Relaxed structures: P4/nbm BaAl2Te4(100) on I-42d CuGaSe2(103)

2 cells of BaAl2Te4(100) on 2 of CuGaSe2(103), with [011] along [3-1-1]; the film is strained by +3.0% and −5.0% in the plane and +1.3% along its normal. The learned potential PET-MAD placed the film on the substrate, for up to three pairs of terminations. DFT then relaxed up to 6 Å on each side of the interface, with the rest of the substrate held and the rest of the film rigid, and the same atoms of each slab alone.

The interface (20 Al, 10 Ba, 32 Cu, 32 Ga, 64 Se and 40 Te atoms), relaxed in r2SCAN+rVV10:
198
Lattice="2.7971 10.0444 0 -11.1886 0 0 0 0 60.48" pbc="T T F"
Se -7.337 9.321 7.387
Se -1.743 9.321 7.387
Se -7.104 5.571 8.026
Se -1.509 5.571 8.026
Cu -8.539 0.664 8.098
Cu -2.945 0.664 8.098
Cu -6.064 7.651 8.494
Cu -0.469 7.651 8.494
Ga -6.026 3.937 9.196
Ga -0.432 3.937 9.196
Se -6.943 1.71 9.295
Se -1.349 1.71 9.295
Ga -8.316 9.735 9.498
Ga -2.721 9.735 9.498
Se -4.186 7.808 9.928
Se 1.408 7.808 9.928
Cu -8.156 5.923 10.141
Cu -2.562 5.923 10.141
Se -9.761 4.074 10.699
Se -4.166 4.074 10.699
Cu -8.474 2.082 11.132
Cu -2.88 2.082 11.132
Se -9.805 0.133 11.511
Se -4.21 0.133 11.511
Ga -5.566 8.256 11.857
Ga 0.028 8.256 11.857
Se -7.026 6.341 12.238
Se -1.431 6.341 12.238
Ga -5.594 4.428 12.642
Ga 0 4.428 12.642
Se -6.993 2.483 13.015
Se -1.399 2.483 13.015
Cu -5.594 0.574 13.411
Cu 0 0.574 13.411
Se -4.174 8.691 13.795
Se 1.42 8.691 13.795
Cu -8.392 6.765 14.18
Cu -2.797 6.765 14.18
Se -9.79 4.856 14.576
Se -4.196 4.856 14.576
Ga -8.392 2.911 14.948
Ga -2.797 2.911 14.948
Se -9.812 0.984 15.333
Se -4.217 0.984 15.333
Ga -5.594 9.101 15.717
Ga 0 9.101 15.717
Se -6.993 7.157 16.089
Se -1.399 7.157 16.089
Cu -5.594 5.248 16.486
Cu 0 5.248 16.486
Se -6.971 3.321 16.87
Se -1.377 3.321 16.87
Cu -5.594 1.394 17.254
Cu 0 1.394 17.254
Se -4.196 9.53 17.65
Se 1.399 9.53 17.65
Ga -8.392 7.585 18.023
Ga -2.797 7.585 18.023
Se -4.217 5.658 18.407
Se 1.377 5.658 18.407
Ga -8.392 3.731 18.791
Ga -2.797 3.731 18.791
Se -9.79 1.786 19.164
Se -4.196 1.786 19.164
Cu -5.594 9.921 19.56
Cu 0 9.921 19.56
Se -6.971 7.995 19.944
Se -1.377 7.995 19.944
Cu -5.594 6.068 20.329
Cu 0 6.068 20.329
Se -6.993 4.159 20.725
Se -1.399 4.159 20.725
Ga -5.594 2.214 21.097
Ga 0 2.214 21.097
Se -7.015 0.287 21.482
Se -1.42 0.287 21.482
Ga -8.392 8.405 21.866
Ga -2.797 8.405 21.866
Se -4.196 6.46 22.238
Se 1.399 6.46 22.238
Cu -8.392 4.551 22.635
Cu -2.797 4.551 22.635
Se -9.768 2.624 23.019
Se -4.174 2.624 23.019
Cu -8.392 0.697 23.403
Cu -2.797 0.697 23.403
Se -6.993 8.832 23.799
Se -1.399 8.832 23.799
Ga -5.594 6.888 24.172
Ga 0 6.888 24.172
Se -7.015 4.961 24.556
Se -1.42 4.961 24.556
Ga -5.594 3.034 24.941
Ga 0 3.034 24.941
Se -6.993 1.089 25.313
Se -1.399 1.089 25.313
Cu -8.392 9.225 25.709
Cu -2.797 9.225 25.709
Se -4.154 7.293 26.07
Se 1.405 7.3 26.115
Cu -8.392 5.38 26.506
Cu -2.773 5.371 26.502
Se -9.79 3.459 26.899
Se -4.197 3.472 26.88
Ga -8.396 1.502 27.235
Ga -2.783 1.541 27.229
Se -1.42 9.671 27.608
Se -7.046 9.64 27.671
Ga -5.528 7.779 28.001
Ga -0.042 7.751 28.032
Se -6.85 5.719 28.315
Se -1.377 5.738 28.419
Cu -5.502 3.792 28.883
Cu 0.114 3.919 28.919
Se -6.909 1.858 29.11
Se -1.384 1.995 29.127
Cu -2.693 9.986 29.621
Cu 2.646 10.021 29.563
Ga -8.719 6.025 29.687
Se -4.164 8.147 29.911
Se 1.332 8.062 30.009
Ga -2.891 6.148 30.273
Ga -8.493 2.093 30.874
Ga -3.014 2.244 30.905
Se -9.696 4.248 30.88
Se -4.31 4.293 30.889
Se -10.07 0.476 31.541
Se -4.203 0.357 31.554
Te -1.396 6.769 32.585
Te -5.647 7.534 32.991
Te -1.517 2.527 33.087
Te -7.298 1.843 33.219
Al -10.144 1.932 33.667
Al -1.268 4.756 34.309
Al -3.447 7.126 34.272
Ba 0.064 9.619 34.304
Al -5.358 9.655 34.408
Ba -6.776 4.829 34.616
Te 1.042 4.197 35.356
Te -10.412 0.113 35.6
Te -3.387 5.025 35.829
Te -3.15 9.244 35.798
Te -2.493 1.767 37.225
Te 0.098 7.487 37.243
Te -6.925 2.494 37.271
Te -6.631 6.901 37.345
Ba -10.287 2.142 38.642
Al -4.694 2.145 38.621
Al -8.89 7.167 38.621
Ba -3.294 7.165 38.642
Al -6.79 4.659 38.733
Al 0.203 9.682 38.733
Te -4.784 0.038 40.152
Te -4.605 4.25 40.154
Te -8.979 5.06 40.152
Te 2.388 9.272 40.154
Te -8.095 1.74 41.519
Te -1.287 2.551 41.522
Te -1.103 6.762 41.519
Te -5.483 7.573 41.522
Al -10.285 2.146 42.937
Al -3.292 7.168 42.937
Ba -6.792 4.658 43.032
Ba 0.201 9.68 43.032
Al -1.198 4.657 43.052
Al -5.393 9.68 43.052
Te 1.013 4.3 44.431
Te -3.411 5.011 44.428
Te -3.182 9.322 44.431
Te -7.607 10.033 44.428
Te -2.481 1.793 45.896
Te -6.906 2.503 45.897
Te -6.677 6.815 45.896
Te 0.087 7.526 45.897
Ba -10.287 2.142 47.295
Al -4.694 2.145 47.274
Al -8.89 7.167 47.274
Ba -3.294 7.165 47.295
Al -6.79 4.659 47.386
Al 0.203 9.682 47.386
Te -4.784 0.038 48.801
Te -4.603 4.25 48.803
Te -8.98 5.06 48.801
Te 2.39 9.272 48.803
Te -8.132 1.741 50.209
Te -1.254 2.551 50.206
Te -1.139 6.763 50.209
Te -5.45 7.574 50.206
Ba -6.795 4.662 51.534
Ba 0.198 9.684 51.534
Al -10.289 2.142 51.71
Al -3.296 7.164 51.71
Al -1.198 4.655 51.761
Al -5.394 9.677 51.761
Te 1.054 4.357 53.104
Te -3.455 4.946 53.097
Te -3.142 9.379 53.104
Te -7.651 9.968 53.097

The strained slab of P4/nbm BaAl2Te4(100) alone (20 Al, 10 Ba and 40 Te atoms), relaxed in r2SCAN+rVV10:
70
Lattice="2.7971 10.0444 0 -11.1886 0 0 0 0 33.6" pbc="T T F"
Te -8.066 1.817 6.663
Te -1.308 2.488 6.666
Te -1.074 6.839 6.663
Te -5.504 7.51 6.666
Al -10.28 2.154 8.011
Al -3.287 7.176 8.011
Al -1.193 4.664 8.123
Al -5.389 9.687 8.123
Ba -6.788 4.66 8.386
Ba 0.205 9.682 8.386
Te -10.391 0.004 9.543
Te 1.013 4.303 9.544
Te -3.398 5.026 9.543
Te -3.183 9.325 9.544
Te -2.458 1.822 11.103
Te -6.913 2.485 11.104
Te -6.654 6.844 11.103
Te 0.08 7.507 11.104
Ba -10.279 2.148 12.474
Al -4.686 2.151 12.453
Al -8.882 7.173 12.453
Ba -3.286 7.17 12.474
Al -6.782 4.665 12.566
Al 0.211 9.688 12.566
Te -4.776 0.044 13.984
Te -4.597 4.256 13.986
Te -8.971 5.066 13.984
Te 2.396 9.278 13.986
Te -8.087 1.746 15.351
Te -1.279 2.557 15.354
Te -1.095 6.768 15.351
Te -5.475 7.579 15.354
Al -10.277 2.152 16.769
Al -3.284 7.174 16.769
Ba -6.784 4.664 16.865
Al -1.19 4.663 16.884
Al -5.385 9.686 16.884
Ba 0.209 9.686 16.865
Te 1.021 4.306 18.263
Te -3.403 5.017 18.261
Te -3.174 9.328 18.263
Te -7.599 10.039 18.261
Te -2.473 1.799 19.728
Te -6.898 2.509 19.729
Te -6.668 6.821 19.728
Te 0.095 7.532 19.729
Ba -10.279 2.148 21.127
Al -4.686 2.151 21.106
Al -8.882 7.173 21.106
Ba -3.286 7.17 21.127
Al -6.782 4.665 21.218
Al 0.211 9.688 21.218
Te -4.776 0.044 22.633
Te -4.594 4.255 22.635
Te -8.972 5.066 22.633
Te 2.398 9.278 22.635
Te -8.124 1.747 24.041
Te -1.246 2.558 24.038
Te -1.131 6.769 24.041
Te -5.442 7.58 24.038
Ba -6.786 4.668 25.366
Ba 0.207 9.69 25.366
Al -10.281 2.148 25.542
Al -3.288 7.17 25.542
Al -1.19 4.661 25.593
Al -5.386 9.683 25.593
Te 1.062 4.363 26.936
Te -3.447 4.952 26.929
Te -3.134 9.385 26.936
Te -7.643 9.974 26.929

The interface (20 Al, 10 Ba, 32 Cu, 32 Ga, 64 Se and 40 Te atoms), relaxed in r2SCAN+rVV10:
198
Lattice="2.7971 10.0444 0 -11.1886 0 0 0 0 60.48" pbc="T T F"
Se -7.136 0.865 7.29
Se -1.542 0.865 7.29
Se -4.217 7.05 8.134
Se 1.378 7.05 8.134
Ga -3.285 9.265 8.381
Ga 2.309 9.265 8.381
Se -9.804 3.21 9.043
Se -4.21 3.21 9.043
Cu -8.228 1.285 9.345
Cu -2.634 1.285 9.345
Ga -8.753 5.297 9.298
Ga -3.159 5.297 9.298
Se -6.982 9.44 9.858
Se -1.388 9.44 9.858
Cu -5.501 7.519 10.129
Cu 0.094 7.519 10.129
Se -6.881 5.599 10.704
Se -1.287 5.599 10.704
Ga -5.575 3.526 10.999
Ga 0.02 3.526 10.999
Se -7.036 1.66 11.413
Se -1.441 1.66 11.413
Ga -8.364 9.808 11.803
Ga -2.77 9.808 11.803
Se -4.203 7.875 12.149
Se 1.391 7.875 12.149
Cu -8.403 5.951 12.538
Cu -2.809 5.951 12.538
Se -9.768 4.018 12.95
Se -4.174 4.018 12.95
Cu -8.392 2.091 13.335
Cu -2.797 2.091 13.335
Se -9.79 0.182 13.731
Se -4.196 0.182 13.731
Ga -5.594 8.282 14.103
Ga 0 8.282 14.103
Se -7.014 6.355 14.488
Se -1.42 6.355 14.488
Ga -5.594 4.428 14.872
Ga 0 4.428 14.872
Se -6.993 2.483 15.244
Se -1.399 2.483 15.244
Cu -5.594 0.574 15.641
Cu 0 0.574 15.641
Se -4.174 8.691 16.025
Se 1.42 8.691 16.025
Cu -8.392 6.765 16.409
Cu -2.797 6.765 16.409
Se -9.79 4.856 16.805
Se -4.196 4.856 16.805
Ga -8.392 2.911 17.178
Ga -2.797 2.911 17.178
Se -9.812 0.984 17.562
Se -4.217 0.984 17.562
Ga -5.594 9.101 17.947
Ga 0 9.101 17.947
Se -6.993 7.157 18.319
Se -1.399 7.157 18.319
Cu -5.594 5.248 18.715
Cu 0 5.248 18.715
Se -6.971 3.321 19.099
Se -1.377 3.321 19.099
Cu -5.594 1.394 19.484
Cu 0 1.394 19.484
Se -4.196 9.53 19.88
Se 1.399 9.53 19.88
Ga -8.392 7.585 20.252
Ga -2.797 7.585 20.252
Se -4.217 5.658 20.637
Se 1.377 5.658 20.637
Ga -8.392 3.731 21.021
Ga -2.797 3.731 21.021
Se -9.79 1.786 21.393
Se -4.196 1.786 21.393
Cu -5.594 9.921 21.79
Cu 0 9.921 21.79
Se -6.971 7.995 22.174
Se -1.377 7.995 22.174
Cu -5.594 6.068 22.558
Cu 0 6.068 22.558
Se -6.993 4.159 22.955
Se -1.399 4.159 22.955
Ga -5.594 2.214 23.327
Ga 0 2.214 23.327
Se -7.015 0.287 23.711
Se -1.42 0.287 23.711
Ga -8.392 8.405 24.096
Ga -2.797 8.405 24.096
Se -4.196 6.46 24.468
Se 1.399 6.46 24.468
Cu -8.392 4.551 24.864
Cu -2.797 4.551 24.864
Se -9.768 2.624 25.249
Se -4.174 2.624 25.249
Cu -8.392 0.697 25.633
Cu -2.797 0.697 25.633
Se -6.993 8.832 26.029
Se -1.399 8.832 26.029
Ga -5.593 6.876 26.434
Ga 0.012 6.878 26.378
Se -7.066 4.986 26.832
Se -1.418 4.969 26.809
Ga -5.596 3.092 27.146
Ga 0.043 3.059 27.194
Se -6.979 1.141 27.52
Se -1.386 1.113 27.482
Cu -8.46 9.228 27.908
Cu -2.926 9.177 27.874
Se 1.471 7.235 28.314
Se -4.181 7.211 28.407
Cu -2.577 5.403 28.886
Cu -8.217 5.335 28.952
Se -4.205 3.533 29.059
Se -9.789 3.477 29.164
Ga -2.859 1.535 29.339
Ga -8.28 1.592 29.522
Se -6.824 9.607 29.634
Se -1.43 9.556 29.711
Ga -0.402 7.394 29.761
Ga -5.699 7.548 30.3
Cu -0.368 3.598 30.778
Cu -5.837 3.895 30.772
Cu -0.07 0.335 31.008
Se -1.443 5.76 30.969
Se -7.151 5.851 31.03
Cu -5.874 0.149 31.167
Se -1.809 1.761 31.379
Se -7.123 2.033 31.585
Te -4.059 8.245 32.607
Te -3.947 4.057 32.963
Te 0.745 3.427 33.198
Te -8.332 9.16 33.262
Al -1.652 3.819 34.266
Al -6.003 8.788 34.34
Ba -5.248 1.226 34.392
Al -3.86 6.195 34.361
Ba -9.256 6.227 34.608
Al -10.802 1.3 34.654
Te -1.592 6.056 35.676
Te -8.496 0.866 35.857
Te -1.871 1.736 35.896
Te -5.959 6.665 35.87
Te -5.106 3.429 37.322
Te -9.54 4.127 37.396
Te 1.917 8.482 37.368
Te -2.52 9.177 37.355
Al -7.3 3.807 38.725
Ba -1.704 3.804 38.746
Ba -5.9 8.826 38.746
Al -0.307 8.829 38.725
Al -5.2 1.299 38.837
Al -9.395 6.321 38.837
Te -3.015 0.889 40.258
Te -7.39 1.7 40.256
Te -7.21 5.912 40.258
Te -0.397 6.722 40.256
Te 0.487 3.402 41.623
Te -3.893 4.213 41.626
Te -3.708 8.424 41.623
Te -8.089 9.235 41.626
Al -1.702 3.807 43.041
Al -5.897 8.83 43.041
Ba -5.202 1.297 43.136
Ba -9.397 6.319 43.136
Al -10.796 1.297 43.156
Al -3.803 6.319 43.156
Te -8.585 0.94 44.535
Te -1.821 1.651 44.532
Te -1.593 5.962 44.535
Te -6.017 6.673 44.532
Te -5.087 3.455 46
Te -9.512 4.165 46.001
Te 1.906 8.477 46
Te -2.519 9.187 46.001
Al -7.3 3.807 47.378
Ba -1.704 3.804 47.399
Ba -5.9 8.826 47.399
Al -0.307 8.829 47.378
Al -5.2 1.299 47.49
Al -9.395 6.321 47.49
Te -3.013 0.889 48.907
Te -7.39 1.7 48.905
Te -7.208 5.911 48.907
Te -0.397 6.722 48.905
Te 0.451 3.403 50.313
Te -3.86 4.213 50.31
Te -3.745 8.425 50.313
Te -8.056 9.235 50.31
Ba -5.204 1.301 51.638
Ba -9.4 6.324 51.638
Al -1.706 3.804 51.814
Al -5.902 8.826 51.814
Al -10.797 1.295 51.865
Al -3.804 6.317 51.865
Te -8.545 0.997 53.208
Te -1.865 1.585 53.201
Te -1.552 6.019 53.208
Te -6.061 6.607 53.201
